Relaxed surfaces of Si2PAs (R3m)

Miller indices refer to the conventional cell with roughly a = 3.6 Å, c = 23.2 Å. A slab's termination, or an adsorbate's site, needn't be the most stable one. Unless it was free, the lattice is the bulk crystal's, which may come from another functional.

A (0001) slab (2 As, 2 P and 4 Si atoms), relaxed in r2SCAN+rVV10 with the first 4 atoms held:
8
Lattice="3.5875 0 0 -1.7938 3.1069 0 0 0 26.0772" pbc="T T F"
Si 1.794 1.036 10.404
P 0 0 11.378
As 0 2.071 14.699
Si 0 0 15.807
As 0 0 6.94
Si 1.794 1.036 8.047
Si 0 0 18.164
P 0 2.071 19.137

A (11-20) slab (7 As, 7 P and 14 Si atoms), relaxed in r2SCAN+rVV10:
28
Lattice="6.2138 0 0 2.0713 7.7591 0 0 0 24.6426" pbc="T T F"
As 4.232 6.652 6.63
P 2.06 3.527 6.978
Si 0.409 0.027 7.439
Si 6.601 2.324 7.563
Si 5.029 7.756 8.538
Si 2.987 2.396 8.648
As 7.127 6.585 8.664
P 5.071 3.369 8.791
Si 6.152 2.328 10.526
P 2.024 3.252 10.545
As 4.088 6.652 10.453
Si 8.198 7.705 10.49
Si 3.045 2.295 12.321
P 5.111 3.27 12.321
As 7.184 6.597 12.321
Si 5.1 7.687 12.321
Si 6.152 2.328 14.117
P 2.024 3.252 14.097
As 4.088 6.652 14.189
Si 8.198 7.705 14.153
P 5.071 3.369 15.852
Si 2.987 2.396 15.995
As 7.127 6.585 15.979
Si 5.029 7.756 16.105
Si 6.601 2.324 17.079
Si 0.409 0.027 17.203
P 2.06 3.527 17.665
As 4.232 6.652 18.013

A (0 1 -1 11) slab (7 As, 7 P and 14 Si atoms), relaxed in r2SCAN+rVV10 with the first 12 atoms held:
28
Lattice="3.5875 0 0 1.7938 13.7834 0 0 0 28.0419" pbc="T T F"
As 1.794 0.401 12.187
P 1.794 8.035 12.357
Si 3.588 1.881 12.52
Si 1.794 5.775 12.718
As 1.794 11.616 13.936
P 3.588 5.467 14.106
Si 3.588 13.096 14.269
Si 3.588 3.207 14.467
As 3.588 9.048 15.685
P 1.794 2.899 15.855
Si 1.794 10.528 16.018
Si 1.794 0.639 16.216
As 3.588 8.39 6.888
Si 1.794 9.377 8.022
As 1.794 5.646 8.676
Si 3.588 7.158 8.998
Si 1.794 11.041 9.501
As 3.588 2.995 10.422
Si 1.794 4.486 10.75
P 3.588 10.683 10.856
Si 3.588 8.432 11.014
P 3.588 0.379 17.585
Si 3.588 8.169 17.862
Si 1.794 11.925 17.98
As 1.794 6.909 18.772
P 3.588 11.807 19.407
Si 3.588 9.573 19.65
P 1.794 8.554 20.632

A (1 0 -1 10) slab (7 As, 7 P and 14 Si atoms), relaxed in r2SCAN+rVV10 with the first 12 atoms held:
28
Lattice="3.5875 0 0 0 12.9405 0 0 0 28.6091" pbc="T T F"
As 1.794 11.119 12.355
P 1.794 5.812 12.529
Si 1.794 0.5 12.71
Si 0 4.399 12.687
As 0 0.665 14.218
P 0 8.299 14.392
Si 0 2.987 14.573
Si 1.794 6.886 14.55
As 1.794 3.151 16.08
P 1.794 10.785 16.254
Si 1.794 5.473 16.436
Si 0 9.372 16.413
P 0 11.558 6.862
Si 1.794 10.169 7.041
P 1.794 0.886 8.873
Si 0 12.421 8.946
Si 1.794 9.288 9.081
As 0 8.514 10.37
P 0 3.353 10.681
Si 0 10.917 10.811
Si 1.794 1.949 10.857
As 0 5.658 17.951
Si 1.794 11.687 18.293
Si 0 7.987 18.378
P 0 0.002 18.938
As 1.794 8.049 19.947
Si 1.794 10.394 20.157
As 0 11.661 21.066
